Relaxed structures: amorphous SiO2/HfO2 with an oxide layer of 75% Ho and 25% Y

Each slab has the added oxide between SiO2 below and HfO2 above. Learned potentials melted, quenched and relaxed it. DFT then relaxed only its middle, for up to 12 steps.

A slab (Hf24Ho6O108Si24Y2), relaxed in r2SCAN:
164
Lattice="10.5 0 0 0 10.5 0 0 0 29" pbc="T T F"
O 10.41 6.859 5.245
O 7.79 6.24 5.254
O 4.939 6.402 5.306
O 6.233 4.165 5.48
O 9.533 4.225 5.585
O 2.525 7.428 5.629
O 0.733 9.463 5.616
O 2.498 0.951 5.795
Si 6.339 5.727 5.81
Si 9.263 5.832 5.837
O 10.414 1.648 5.901
O 7.831 2.153 5.876
O 5.089 1.95 6.038
Si 0.988 7.881 5.965
Si 1.001 0.464 6.242
Si 6.422 2.822 6.347
Si 9.294 2.764 6.31
Si 3.802 6.824 6.422
Si 3.625 1.691 6.706
O 2.949 3.075 7.193
O 6.349 5.993 7.416
O 4.55 7.909 7.387
O 3.467 5.588 7.455
O 9.305 6.053 7.461
O 0.857 7.606 7.567
O 0.977 0.293 7.848
O 1.061 4.887 7.804
O 3.947 0.714 7.94
O 9.174 3.035 7.934
O 6.599 3.22 7.934
O 7.126 8.416 7.891
Si 2.572 4.368 8.067
Si 5.906 7.375 8.122
Si 0.24 6.236 8.197
O 9.079 9.995 8.58
O 6.504 0.295 8.685
Si 7.905 3.385 8.911
Si 7.565 9.588 8.91
Si 0.094 10.276 9.077
Si 4.915 0.522 9.252
O 2.913 4.204 9.604
O 5.653 7.104 9.682
O 7.727 4.765 9.779
O 0.056 6.384 9.757
O 0.808 9.114 9.951
O 4.481 9.623 9.99
O 0.01 0.947 10.113
O 8.444 2.468 10.227
O 4.652 1.644 10.419
O 0.572 3.388 10.413
O 7.425 8.954 10.421
Si 9.952 2.256 10.797
Si 2.01 3.946 10.904
Si 6.486 7.718 10.91
Si 0.138 6.108 11.332
Si 7.83 5.031 11.428
Si 1.152 8.839 11.502
Si 4.153 9.263 11.542
O 2.305 1.14 11.626
O 1.576 5.376 11.628
O 2.73 8.479 11.636
O 7.278 6.572 11.665
O 9.427 5.209 11.822
Si 3.899 1.686 11.951
O 3.04 3.377 11.996
O 0.21 7.59 11.991
O 5.381 8.241 12.027
O 10.243 1.921 12.367
O 7.145 4.032 12.411
O 4.279 0.011 12.52
O 0.664 9.923 12.627
Si 1.099 1.042 12.725
O 4.808 2.199 13.193
Y 2.938 5.212 13.635
O 5.024 5.701 13.945
O 1.655 1.443 14.142
Y 5.943 3.763 14.246
O 1.482 6.757 14.208
Ho 6.227 7.529 14.195
O 8.255 7.672 14.226
Ho 10.216 8.258 14.415
Ho 4.809 0.775 15.111
O 6.966 0.657 15.632
O 2.654 4.757 15.612
O 5.747 8.918 15.679
O 4.61 2.764 15.811
O 10.342 10.056 15.757
O 7.309 3.651 15.954
O 3.059 10.486 16.019
Hf 1.26 0.963 16.066
O 10.128 2.394 16.064
Hf 1.815 6.533 16.192
Hf 8.28 1.913 16.379
O 0.112 7.593 16.43
O 3.194 7.804 16.456
Hf 6.725 9.538 17.291
O 1.724 2.326 17.526
Ho 3.584 3.702 17.494
O 5.141 5.468 17.616
O 5.074 0.284 17.692
O 8.604 0.287 17.71
Hf 10.099 9.126 17.745
O 8.683 5.298 17.773
Hf 3.539 9.266 17.755
Hf 6.892 4.371 17.872
O 1.566 5.328 17.86
O 8.219 8.298 17.95
O 1.459 10.209 17.915
Ho 10.379 3.84 18.004
O 8.255 2.749 18.268
O 5.441 8.314 18.36
O 5.644 2.912 18.505
O 0.17 7.684 19.054
O 3.091 7.651 19.067
Hf 4.892 6.546 19.282
Hf 1.689 1.206 19.352
O 3.3 2.347 19.431
Ho 8.733 6.659 19.408
Hf 5.018 1.3 19.478
O 10.48 2.262 19.52
Hf 8.745 1.187 19.563
Hf 1.605 6.395 19.575
O 6.746 5.521 19.714
O 3.398 10.322 19.742
O 6.862 0.307 19.826
O 3.393 5.213 19.824
O 10.162 10.231 19.778
O 10.386 5.142 19.876
O 1.591 3.277 21.421
O 5.089 3.276 21.421
O 8.59 3.277 21.422
O 1.588 8.527 21.423
O 5.09 8.527 21.425
O 8.59 8.527 21.425
O 1.591 0.552 21.617
O 5.093 0.551 21.617
O 8.59 0.551 21.622
O 1.593 5.802 21.614
O 5.09 5.801 21.618
O 8.591 5.8 21.621
Hf 3.341 4.688 21.906
Hf 6.839 4.688 21.906
Hf 10.342 4.688 21.905
Hf 3.34 9.939 21.906
Hf 6.84 9.938 21.911
Hf 10.341 9.937 21.909
Hf 1.592 2.024 23.004
Hf 5.091 2.022 23.005
Hf 8.59 2.023 23.006
Hf 1.592 7.272 23.005
Hf 5.09 7.272 23.007
Hf 8.591 7.272 23.007
O 3.342 0.876 23.431
O 6.84 0.875 23.436
O 10.341 0.875 23.432
O 3.34 3.316 23.378
O 6.837 3.315 23.377
O 10.341 3.314 23.375
O 3.341 6.125 23.433
O 6.839 6.126 23.431
O 10.344 6.123 23.43
O 3.337 8.566 23.376
O 6.84 8.565 23.382
O 10.341 8.562 23.379

A slab (Hf24Ho6O108Si24Y2), relaxed in r2SCAN:
164
Lattice="10.5 0 0 0 10.5 0 0 0 29" pbc="T T F"
O 8.519 3.264 5.237
O 7.074 5.351 5.166
O 4.987 6.878 5.326
O 9.658 9.838 5.357
O 0.181 1.954 5.505
O 0.359 4.674 5.517
O 10.15 7.222 5.528
O 5.812 2.971 5.604
O 3.707 4.437 5.64
O 2.232 6.563 5.595
O 7.643 7.976 5.606
Si 7.146 3.866 5.834
Si 6.57 6.749 5.816
Si 9.993 3.36 5.928
Si 3.713 6.039 5.988
Si 9.18 8.419 6.033
Si 0.732 6.16 6.097
Si 0.029 0.477 6.157
O 3.584 1.677 6.249
Si 4.358 3.107 6.338
O 1.559 10.446 6.365
Si 2.772 0.63 7.207
O 6.54 6.491 7.404
O 9.819 3.483 7.539
O 7.267 3.893 7.459
O 9.779 0.637 7.601
O 3.912 6.239 7.592
O 0.684 6.24 7.727
O 9.44 8.628 7.652
O 3.672 9.899 7.809
O 4.418 3.445 7.908
O 2.139 1.494 8.435
Si 8.556 4.02 8.414
Si 5.299 6.483 8.416
O 8.817 5.601 8.737
Si 9.726 9.904 8.677
O 5.254 7.963 9.035
Si 10.385 5.965 9.106
Si 4.166 9.158 9.19
Si 4.611 3.869 9.48
O 5.37 5.327 9.526
O 2.801 8.296 9.548
O 0.743 9.908 9.484
Si 1.449 1 9.797
O 8.571 3.196 9.784
O 0.246 7.335 9.948
O 8.697 9.955 9.876
O 0.317 4.65 9.97
O 5.51 2.766 10.15
O 0.31 1.979 10.256
Si 1.412 8.397 10.32
O 4.86 10.03 10.329
O 3.23 4.067 10.409
Si 10.001 3.358 10.591
O 2.49 0.62 10.911
O 7.47 8.011 11.335
Si 8.328 9.363 11.402
Ho 5.828 1.449 11.683
O 1.723 8.578 11.842
Si 3.02 4.041 12.037
O 7.19 10.385 11.997
O 9.697 3.462 12.114
Ho 5.643 8.731 12.09
O 9.632 9.363 12.319
Si 2.919 0.854 12.474
O 3.123 2.487 12.536
O 1.733 4.813 12.632
O 4.308 4.761 12.724
O 4.378 0.233 12.785
O 6.336 2.962 13.296
O 1.833 0.289 13.474
O 0.236 6.851 13.618
Hf 0.641 8.849 13.559
Y 8.545 4.092 13.736
Si 5.458 4.312 13.745
O 6.587 5.475 13.709
Si 0.985 5.458 13.97
O 5.988 8.389 14.211
O 8.454 2.048 14.697
O 10.436 4.449 14.693
O 2.231 8.437 14.866
O 6.123 0.431 15.248
O 4.978 3.685 15.21
O 2.04 5.619 15.199
O 0.127 10.043 15.193
Hf 6.603 2.329 15.457
Si 5.942 9.349 15.518
Ho 2.293 0.036 15.678
Ho 6.782 6.48 15.653
Hf 9.919 1.321 15.844
O 7.651 4.354 15.816
O 1.262 2.006 15.934
O 4.752 6.294 15.967
Hf 3.022 7.127 16.14
O 4.457 9.156 16.228
O 7.113 8.624 16.466
Y 0.88 4.14 16.922
O 9.554 2.911 17.255
O 6.409 2.683 17.395
O 9.28 0.428 17.475
Ho 4.667 4.307 17.543
O 2.964 0.475 17.73
O 2.757 5.457 17.67
O 9.665 5.488 17.758
O 6.461 5.565 17.771
Hf 8.096 4.162 17.923
O 2.673 8.094 17.914
O 6.149 10.456 18.061
Hf 8.14 9.454 18.195
O 9.849 8.361 18.253
Hf 4.317 9.578 18.297
O 1.323 2.923 18.792
O 4.459 2.701 19.052
Hf 6.231 1.591 19.319
Ho 9.847 1.658 19.283
Hf 2.864 6.636 19.348
Hf 9.648 6.771 19.327
Hf 2.65 1.618 19.404
O 7.876 2.81 19.419
O 4.706 7.919 19.365
O 7.694 7.934 19.427
Hf 6.254 6.624 19.511
O 8.02 0.214 19.838
O 4.489 5.421 19.789
O 8.025 5.434 19.847
O 1.011 6.019 19.832
O 4.437 0.274 19.933
O 1.08 0.416 19.925
O 2.755 1.484 21.527
O 6.261 1.48 21.526
O 9.758 1.483 21.53
O 2.755 6.734 21.528
O 6.26 6.731 21.523
O 9.761 6.732 21.524
O 2.759 4.205 21.723
O 6.259 4.203 21.716
O 9.759 4.204 21.725
O 2.758 9.456 21.725
O 6.26 9.453 21.72
O 9.758 9.455 21.72
Hf 1.007 0.07 22.012
Hf 4.509 0.068 22.009
Hf 8.009 0.07 22.01
Hf 1.009 5.32 22.012
Hf 4.509 5.319 22.008
Hf 8.009 5.318 22.006
Hf 2.759 2.732 23.112
Hf 6.258 2.733 23.109
Hf 9.758 2.732 23.116
Hf 2.757 7.983 23.113
Hf 6.259 7.981 23.109
Hf 9.758 7.981 23.11
O 1.008 1.438 23.487
O 4.508 1.436 23.481
O 8.009 1.437 23.486
O 1.009 3.88 23.539
O 4.51 3.878 23.535
O 8.005 3.88 23.537
O 1.006 6.687 23.486
O 4.511 6.685 23.482
O 8.01 6.687 23.479
O 1.006 9.13 23.537
O 4.509 9.127 23.536
O 8.007 9.129 23.537

A slab (Hf24Ho6O108Si24Y2), relaxed in r2SCAN:
164
Lattice="10.5 0 0 0 10.5 0 0 0 29" pbc="T T F"
O 1.726 0.815 5.215
O 8.563 4.352 5.268
O 8.873 7.211 5.348
O 9.904 9.843 5.336
O 4.494 1.259 5.413
O 7.326 1.817 5.538
O 9.898 2.016 5.573
O 2.766 3.223 5.596
O 5.592 3.574 5.82
Si 0.227 0.651 5.877
Si 2.967 1.622 5.907
Si 8.208 5.837 5.924
O 6.58 5.995 5.877
Si 8.563 2.838 5.954
Si 5.797 2.002 6.081
O 1.761 5.754 6.1
Si 9.53 8.482 6.163
Si 2.728 4.519 6.549
Si 5.654 4.928 6.685
O 0.451 7.987 6.717
O 4.114 5.325 6.811
Si 1.43 6.865 7.251
O 8.553 8.902 7.376
O 0.432 0.506 7.492
O 2.876 1.287 7.501
O 8.64 5.703 7.495
O 8.455 3.114 7.568
O 5.712 1.647 7.652
O 2.737 7.598 7.882
O 2.188 3.916 7.965
O 6.353 4.644 8.131
Si 7.969 4.474 8.342
Si 1.719 0.686 8.476
O 0.811 6.047 8.503
O 6.681 10.021 8.794
Si 8.082 9.222 8.874
O 2.243 9.8 9.012
Si 6.005 0.948 9.074
Si 1.773 4.93 9.201
Si 2.799 8.326 9.312
O 9.25 10.063 9.671
O 1.487 1.603 9.769
O 3.114 5.53 9.839
O 6.948 1.97 9.87
O 8.226 4.249 9.921
O 8.064 8.092 10.047
O 4.288 8.502 9.967
O 4.742 0.617 10.07
O 0.946 4.07 10.298
O 1.828 7.899 10.561
Si 1.595 2.715 10.914
Si 7.534 3.091 10.861
Si 9.148 9.045 11.016
Si 4.451 9.787 10.977
Y 4.429 4.76 11.284
O 3.088 3.058 11.516
O 0.286 9.901 11.549
Si 1.65 9.009 11.742
O 6.335 3.734 11.766
O 3.022 9.924 11.799
O 8.406 2.397 12.022
O 9.556 7.792 12.014
O 5.613 9.517 12.061
O 8.197 9.979 12.077
O 0.891 2.283 12.303
Ho 9.809 0.968 12.965
Si 6.905 9.649 13.049
O 1.41 8.222 13.155
O 3.956 5.147 13.303
Si 10.266 8.054 13.446
Ho 6.988 2.755 13.79
Ho 2.518 2.918 13.754
O 6.74 0.485 14.024
O 7.068 8.429 14.092
O 9.929 9.483 14.182
O 4.753 2.957 14.322
O 9.952 6.819 14.405
O 9.034 2.393 14.627
Si 4.758 4.602 14.618
O 6.385 4.946 14.723
O 1.325 1.284 14.855
O 1.107 4.097 15.02
Hf 0.547 5.903 15.825
Hf 0.03 2.501 15.87
O 3.9 4.976 15.892
Hf 7.189 6.516 15.898
Ho 6.458 9.626 15.945
Ho 0.811 9.775 15.855
O 1.56 7.678 16.149
O 5.57 7.626 16.171
O 9.135 5.298 16.392
O 9.871 0.664 16.626
O 8.19 8.048 16.886
O 4.632 10.089 17.131
Y 3.606 8.018 17.32
O 1.346 5.375 17.619
O 2.052 2.444 17.731
O 6.884 5.776 17.742
O 2.079 9.963 17.741
O 4.771 2.542 17.757
O 9.966 2.959 17.789
O 7.267 10.331 17.789
Ho 3.434 4.306 17.863
O 7.545 2.802 18.007
Hf 3.56 1.004 18.148
Hf 8.761 1.131 18.275
Hf 8.671 4.584 18.317
O 3.984 6.282 18.415
Si 8.751 8.043 18.429
O 9.795 9.28 18.561
O 9.582 6.667 18.708
O 5.061 8.226 19.332
Hf 6.055 2.741 19.408
Hf 0.889 2.799 19.408
Hf 0.946 6.057 19.45
Hf 5.724 6.187 19.417
Hf 6.163 9.832 19.438
Hf 1.009 9.853 19.462
O 10.28 1.08 19.604
O 4.913 4.351 19.634
O 4.934 0.906 19.658
O 10.15 4.445 19.743
O 7.647 8.129 19.659
O 1.792 7.96 19.756
O 2.301 0.986 19.895
O 2.197 4.427 19.904
O 7.412 4.556 19.937
O 7.527 1.019 19.979
O 1.071 2.741 21.552
O 6.321 2.741 21.558
O 1.069 6.242 21.553
O 6.318 6.243 21.558
O 1.068 9.74 21.553
O 6.317 9.742 21.559
O 3.6 2.742 21.752
O 8.848 2.743 21.755
O 3.597 6.241 21.752
O 8.846 6.245 21.756
O 3.596 9.742 21.753
O 8.846 9.743 21.756
Hf 2.486 0.992 22.036
Hf 7.735 0.993 22.044
Hf 2.487 4.49 22.037
Hf 7.736 4.493 22.042
Hf 2.484 7.991 22.037
Hf 7.733 7.993 22.045
Hf 5.071 2.74 23.142
Hf 10.323 2.742 23.14
Hf 5.069 6.24 23.142
Hf 10.322 6.242 23.14
Hf 5.068 9.741 23.143
Hf 10.322 9.742 23.14
O 1.117 0.993 23.508
O 6.366 0.991 23.515
O 1.118 4.49 23.508
O 6.366 4.491 23.512
O 1.117 7.992 23.511
O 6.365 7.992 23.517
O 3.924 0.993 23.565
O 9.176 0.993 23.568
O 3.925 4.492 23.566
O 9.178 4.494 23.567
O 3.924 7.992 23.564
O 9.177 7.994 23.569

A slab (Hf24Ho6O108Si24Y2), relaxed in r2SCAN:
164
Lattice="10.5 0 0 0 10.5 0 0 0 29" pbc="T T F"
O 9.453 1.031 5.173
O 2.692 1.472 5.185
O 0.976 9.902 5.165
O 3.265 4.152 5.408
O 4.354 6.725 5.431
O 9.105 8.671 5.372
O 3.424 9.337 5.358
O 8.498 3.562 5.554
Si 9.963 10.041 5.684
O 0.69 3.065 5.803
O 5.934 4.643 5.843
Si 2.359 10.477 5.78
Si 2.338 2.895 5.936
O 8.193 6.123 5.898
Si 9.647 2.476 5.968
Si 4.397 5.188 6.046
Si 4.208 8.184 6.178
Si 7.524 4.675 6.283
Si 8.807 7.499 6.505
O 5.645 8.907 6.457
O 9.979 10.101 7.307
O 2.252 0.192 7.412
O 10.143 7.243 7.368
O 9.347 2.107 7.531
O 2.799 2.696 7.492
O 3.351 7.867 7.531
O 3.961 5.355 7.614
O 7.769 8.031 7.612
Si 6.704 9.219 7.642
O 7.481 0.161 7.658
O 7.533 4.379 7.869
Si 9.003 0.622 8.088
Si 2.952 1.328 8.357
Si 3.072 6.487 8.367
O 1.5 6.109 8.5
O 4.458 0.77 8.62
Si 0.03 6.674 8.843
O 5.985 9.163 9.072
O 9.466 5.5 9.311
Si 8.015 4.715 9.38
O 8.953 0.774 9.688
O 2.14 1.363 9.74
O 3.652 6.926 9.809
Si 5.264 10.439 9.762
O 0.258 7.831 9.998
O 6.957 5.744 10.068
O 6.353 0.998 10.336
O 8.01 3.286 10.272
Si 7.853 1.603 10.574
O 1.409 3.639 10.782
O 4.297 9.598 10.782
Si 3.958 7.997 10.989
Si 2.1 2.169 11.141
O 4.965 4.744 11.386
O 3.674 2.504 11.538
Si 6.107 5.894 11.456
Si 0.895 7.743 11.521
O 5.276 7.308 11.698
O 0.804 6.143 11.764
O 2.521 8.078 11.794
O 8.206 1.417 12.108
Si 1.196 4.627 12.061
O 1.405 1.472 12.386
Si 4.07 3.837 12.359
O 0.203 8.67 12.64
O 7.147 5.587 12.651
O 2.66 4.558 12.825
Ho 8.513 3.422 13.036
O 0.054 4.01 12.993
O 4.935 3.583 13.711
Ho 8.845 10.035 13.746
O 7.454 8.223 13.84
Ho 1.003 2.343 14.344
O 9.363 1.89 14.413
Ho 1.609 8.934 14.427
Hf 7.375 6.294 14.616
O 7.198 0.336 14.729
O 7.645 4.138 14.836
O 3.617 9.467 14.785
Ho 5.782 9.194 14.934
O 3.194 2.396 15.244
Si 4.309 3.553 15.231
O 9.141 6.51 15.249
O 1.252 0.427 15.414
O 3.615 5.026 15.477
O 10.102 9.146 15.531
O 1.024 4.185 15.664
O 1.587 6.846 15.663
Ho 7.628 2.119 15.862
Si 2.12 5.317 16.026
O 6.092 7.14 15.973
Y 3.256 0.513 16.41
O 5.449 3.289 16.351
O 5.399 0.071 16.547
Hf 10.268 7.187 16.628
O 9.406 1.78 17.272
Hf 0.133 10.475 17.256
O 1.954 9.411 17.573
O 2.13 5.181 17.66
O 1.599 1.669 17.831
Y 0.336 3.592 17.809
O 9.884 5.652 17.84
O 7.196 5.319 17.938
O 9.935 8.645 17.949
O 7.243 8.848 17.985
O 6.826 1.861 18.085
Hf 6.084 7.088 18.057
Hf 5.827 3.808 18.363
Hf 5.866 10.338 18.412
O 4.732 5.666 18.613
O 4.703 8.53 18.682
O 3.996 0.483 18.824
O 4.083 3.313 19.209
O 9.583 0.182 19.284
Hf 2.824 8.976 19.34
Hf 8.397 1.812 19.438
Hf 2.676 1.844 19.53
O 9.43 3.545 19.47
Hf 2.982 5.241 19.473
Hf 8.598 5.471 19.519
Hf 8.651 8.792 19.555
O 2.208 7.112 19.83
O 1.659 3.661 19.909
O 7.049 7.082 19.903
O 7.087 0.106 20.029
O 6.945 3.619 20.008
O 9.579 7.11 20.021
O 1.782 0.065 20.071
O 2.972 1.859 21.629
O 8.222 1.858 21.63
O 2.971 5.353 21.627
O 8.221 5.355 21.631
O 2.97 8.858 21.624
O 8.219 8.856 21.629
O 0.444 1.861 21.825
O 5.693 1.854 21.818
O 0.442 5.357 21.823
O 5.693 5.351 21.823
O 0.442 8.858 21.825
O 5.692 8.852 21.821
Hf 1.558 0.109 22.111
Hf 6.809 0.104 22.111
Hf 1.561 3.609 22.113
Hf 6.811 3.603 22.111
Hf 1.556 7.107 22.108
Hf 6.807 7.102 22.112
Hf 4.226 1.852 23.212
Hf 9.474 1.858 23.216
Hf 4.222 5.35 23.212
Hf 9.474 5.355 23.215
Hf 4.22 8.852 23.209
Hf 9.47 8.856 23.215
O 0.119 0.108 23.636
O 2.928 0.104 23.584
O 5.37 0.103 23.634
O 8.177 0.106 23.587
O 0.122 3.609 23.641
O 2.93 3.607 23.588
O 5.372 3.599 23.637
O 8.18 3.606 23.588
O 0.118 7.105 23.637
O 2.926 7.108 23.58
O 5.367 7.101 23.636
O 8.176 7.109 23.587

A slab (Hf24Ho6O108Si24Y2), relaxed in r2SCAN:
164
Lattice="10.5 0 0 0 10.5 0 0 0 29" pbc="T T F"
O 9.097 1.572 5.085
O 8.231 4.339 5.173
O 7.171 6.848 5.175
O 8.261 9.441 5.23
O 0.413 10.182 5.474
Si 9.341 0.075 5.736
O 5.529 4.785 5.845
O 3.192 10.084 5.826
Si 8.939 3.014 5.876
Si 7.1 5.345 5.855
Si 7.196 8.347 5.862
O 5.653 8.899 5.88
O 5.599 0.946 6.059
O 2.897 3.779 6.298
O 10.487 3.394 6.387
Si 4.717 10.113 6.446
Si 1.708 10.411 6.457
O 1.726 1.472 6.896
O 7.702 2.66 6.9
Si 4.393 4.19 6.903
Si 1.526 3.075 6.961
Si 6.295 1.896 7.197
O 9.164 0.213 7.353
O 7.541 5.536 7.415
O 7.702 8.119 7.392
O 5.116 2.912 7.599
O 1.435 9.415 7.714
O 4.138 5.215 8.136
O 4.487 10.1 8.055
O 6.744 0.899 8.389
Si 7.386 6.855 8.358
O 1.603 3.578 8.495
Si 8.28 0.438 8.674
O 5.848 6.997 8.857
Si 4.804 5.87 9.42
Si 1.57 9.527 9.386
O 9.027 1.615 9.53
Si 4.402 0.185 9.563
O 8.341 6.833 9.678
O 8.021 9.722 9.712
O 4.613 1.775 9.822
O 2.879 10.302 9.935
Si 1.516 3.893 10.047
O 1.124 5.453 10.142
O 3.631 6.675 10.137
O 1.467 8.083 10.097
O 5.383 4.532 10.216
O 0.447 10.492 10.153
O 5.385 9.815 10.481
Si 10.224 1.397 10.589
Si 4.508 3.188 10.636
O 2.993 3.7 10.608
O 0.555 2.757 10.707
Si 2.087 6.664 10.692
Si 6.919 9.65 10.93
Si 8.363 7.16 11.321
O 7.086 8.192 11.575
O 7.167 0.437 11.902
O 7.938 5.737 12.032
O 9.633 7.905 11.957
O 9.653 1.053 12.12
O 4.814 2.804 12.161
O 2.241 6.43 12.235
O 7.801 3.026 12.553
Si 8.145 1.431 12.712
Ho 0.363 9.427 12.995
Si 8.36 4.559 13.059
O 2.316 3.298 13.29
O 9.911 4.495 13.288
Si 3.838 2.97 13.495
Y 3.507 6.307 13.889
O 1.999 8.456 13.872
O 1.504 0.585 14.101
O 4.765 8.156 14.077
O 4.573 4.249 14.235
O 7.896 1.133 14.29
O 4.319 1.639 14.317
O 7.573 4.705 14.506
Ho 3.428 10.031 14.559
Ho 6.276 2.857 14.727
Y 0.93 4.091 14.653
O 10.049 9.542 15.141
O 7.357 8.066 15.191
O 1.941 5.916 15.262
Si 5.739 8.057 15.358
Ho 1.046 7.809 15.802
Ho 8.067 10.166 15.943
Hf 0.786 0.556 15.972
O 0.253 2.549 15.976
O 5.444 9.5 16.116
Ho 7.732 6.063 16.233
O 5.35 6.671 16.166
O 2.239 9.671 16.289
O 9.755 6.679 16.557
O 6.105 2.27 16.651
O 9.592 0.715 17.434
O 1.679 1.332 17.748
O 9.274 4.258 17.817
O 6.754 4.803 17.839
O 7.146 0.203 17.863
O 1.445 7.359 17.89
O 1.343 4.278 17.989
O 4.198 4.335 18.026
O 6.871 7.723 17.973
Hf 0.009 2.577 18.066
Hf 0.094 5.849 18.227
Hf 5.51 9.551 18.183
Hf 5.199 2.601 18.331
Hf 5.216 6.143 18.352
O 4.348 0.621 18.502
O 4.207 8.067 18.506
Hf 7.917 4.271 19.422
Hf 8.256 0.529 19.456
Hf 2.524 0.939 19.485
O 9.015 2.414 19.514
Hf 2.681 4.297 19.53
O 9.053 6.112 19.537
Hf 2.49 7.692 19.525
O 9.196 9.316 19.576
Hf 7.947 7.791 19.653
O 3.709 2.597 19.831
O 6.506 2.702 19.826
O 3.744 6.021 19.784
O 1.79 9.566 19.929
O 1.17 2.513 19.964
O 1.224 6.005 20.026
O 6.486 6.05 20.019
O 6.536 9.504 20.013
O 2.433 0.782 21.644
O 2.435 4.286 21.645
O 2.435 7.784 21.649
O 7.684 7.784 21.649
O 7.685 0.79 21.65
O 7.685 4.28 21.65
O 5.157 0.785 21.84
O 10.406 0.784 21.839
O 5.157 4.283 21.843
O 10.408 4.285 21.841
O 5.158 7.783 21.844
O 10.406 7.785 21.843
Hf 1.022 2.535 22.125
Hf 6.275 2.534 22.136
Hf 1.023 6.035 22.131
Hf 6.272 6.033 22.133
Hf 1.022 9.534 22.129
Hf 6.272 9.536 22.131
Hf 3.686 0.783 23.229
Hf 8.938 0.784 23.234
Hf 3.685 4.282 23.232
Hf 8.938 4.283 23.234
Hf 3.687 7.783 23.233
Hf 8.937 7.784 23.233
O 2.392 2.535 23.599
O 7.643 2.537 23.613
O 2.392 6.035 23.606
O 7.643 6.035 23.606
O 2.392 9.538 23.604
O 7.642 9.538 23.604
O 4.833 2.532 23.658
O 10.086 2.533 23.654
O 4.833 6.032 23.657
O 10.084 6.034 23.657
O 4.833 9.534 23.655
O 10.084 9.534 23.657

A slab (Hf24Ho6O108Si24Y2), relaxed in r2SCAN:
164
Lattice="10.5 0 0 0 10.5 0 0 0 29" pbc="T T F"
O 8.393 4.509 5.141
O 8.244 7.063 5.131
O 7.973 9.884 5.216
O 0.347 5.81 5.352
O 7.394 2.097 5.483
O 5.726 4.216 5.616
O 3.001 4.612 5.645
Si 9.213 5.822 5.667
O 9.852 1.128 5.819
Si 7.237 3.66 5.92
Si 8.248 0.815 5.992
Si 8.273 8.459 5.973
O 0.649 3.451 6.063
Si 1.443 4.853 6.156
O 4.195 2.248 6.252
Si 4.308 3.884 6.339
O 9.821 8.393 6.409
Si 0.405 1.994 6.699
O 1.873 1.411 6.95
O 1.326 9.439 7.219
Si 3.43 1.327 7.34
O 9.158 5.789 7.294
O 7.431 8.527 7.388
O 3.8 10.243 7.444
O 7.784 0.582 7.546
O 7.485 3.846 7.533
O 1.698 5.361 7.686
Si 0.031 8.687 7.812
O 4.382 4.26 7.943
O 3.086 7.684 8.007
O 10.147 2.132 8.095
Si 2.68 9.255 8.067
Si 8.338 4.94 8.39
Si 7.905 9.722 8.426
Si 1.965 6.646 8.625
O 0.535 7.417 8.682
O 3.798 1.893 8.812
O 9.495 9.501 8.756
Si 4.492 3.275 9.232
O 9.401 4.145 9.319
Si 9.862 2.63 9.58
O 7.598 5.798 9.579
O 2.491 9.81 9.596
O 7.246 9.968 9.869
O 5.848 2.689 9.951
O 8.803 1.603 10.177
O 1.986 6.249 10.217
O 3.704 4.015 10.408
O 0.635 2.694 10.572
Si 8.104 0.381 10.956
O 9.751 6.437 10.966
Si 3.291 9.969 11.017
Si 8.241 5.788 11.126
O 4.414 0.697 11.191
Si 5.621 1.787 11.302
Si 0.793 6.253 11.382
O 4.052 8.625 11.363
O 9.115 10.035 11.831
O 6.986 1.165 11.851
O 8.256 4.374 11.867
Si 3.755 3.755 12.002
Si 0.955 3.193 12.079
O 7.41 6.838 12.104
O 0.985 4.839 12.169
O 2.208 10.323 12.203
O 2.507 2.799 12.377
O 1.181 7.455 12.418
O 5.062 2.829 12.463
O 3.951 5.161 12.7
Ho 3.445 7.33 12.895
Ho 0.314 9.474 12.854
O 0.008 2.637 13.226
Si 7.006 6.866 13.678
Ho 8.669 3.6 13.803
Y 3.978 0.307 13.892
O 5.433 7.116 13.946
O 5.878 10.151 13.89
O 7.276 5.37 14.391
O 3.317 8.838 14.506
Ho 4.95 4.883 14.684
O 9.919 5.236 14.702
O 7.943 7.786 14.66
O 9.794 10.057 14.694
O 3.198 3.479 14.928
O 3.16 6.221 15.045
Ho 7.454 10.2 15.147
O 7.67 2.128 15.236
Ho 1.452 4.818 15.333
Hf 8.787 6.285 15.941
O 4.332 0.932 15.975
Hf 4.227 7.738 16.003
Si 10.141 9.761 16.255
O 5.626 6.189 16.428
O 10.192 8.122 16.407
O 5.285 3.56 16.525
Hf 3.428 2.614 16.68
O 0.966 0.039 16.762
O 1.418 3.081 16.93
O 6.115 8.908 16.913
Hf 7.196 2.88 17.027
O 8.374 4.549 16.96
O 8.814 10.333 17.076
O 0.719 5.639 17.189
O 3.482 9.09 17.38
O 3.481 6.706 17.649
Hf 4.888 10.463 17.77
O 6.622 1.066 17.907
O 8.384 6.904 17.942
Hf 4.911 5.199 18.003
O 3.302 4.054 18.255
O 3.416 1.258 18.367
Y 0.127 7.398 18.479
Hf 1.53 0.599 18.58
O 8.563 2.602 18.642
Hf 1.323 4.259 18.626
O 6.46 4.132 18.678
Hf 6.851 7.961 18.746
Hf 8.391 0.598 19.003
Hf 3.421 7.953 19.229
O 10.223 10.227 19.169
Hf 8.316 4.667 19.308
O 5.404 6.618 19.376
O 0.924 2.361 19.526
O 10.224 5.391 19.496
O 1.911 9.315 19.497
O 5.157 9.295 19.47
O 1.938 6.533 19.693
O 7.766 9.329 19.755
O 7.625 6.549 20.501
O 9.89 7.806 20.669
O 9.163 3.67 20.92
O 4.138 4.195 21.048
Hf 0.063 9.725 21.122
O 4.155 0.815 21.207
O 6.768 0.813 21.157
O 9.475 0.917 21.185
O 6.666 4.26 21.166
O 4.205 7.665 21.172
O 1.383 4.287 21.39
Hf 0.714 6.284 21.373
Hf 5.645 2.541 21.543
Hf 5.751 6.075 21.573
O 1.455 0.629 21.715
Hf 0.313 2.486 21.65
O 1.477 8.232 21.921
Hf 5.552 9.754 21.886
Hf 8.326 7.496 22.245
O 6.351 8.023 22.375
Hf 8.237 4.188 22.569
O 9.63 5.921 22.581
Hf 8.105 0.875 22.721
Hf 2.931 4.29 22.693
O 9.065 9.396 22.684
Hf 3.171 7.637 22.83
Hf 3.031 1.011 22.854
O 4.278 2.611 23.084
O 6.999 2.627 23.052
O 4.356 5.903 23.092
O 7.2 5.862 23.071
O 1.902 6.046 23.134
O 9.474 2.545 23.203
O 1.8 2.62 23.256
O 3.732 9.592 23.279
O 6.489 10.432 23.461
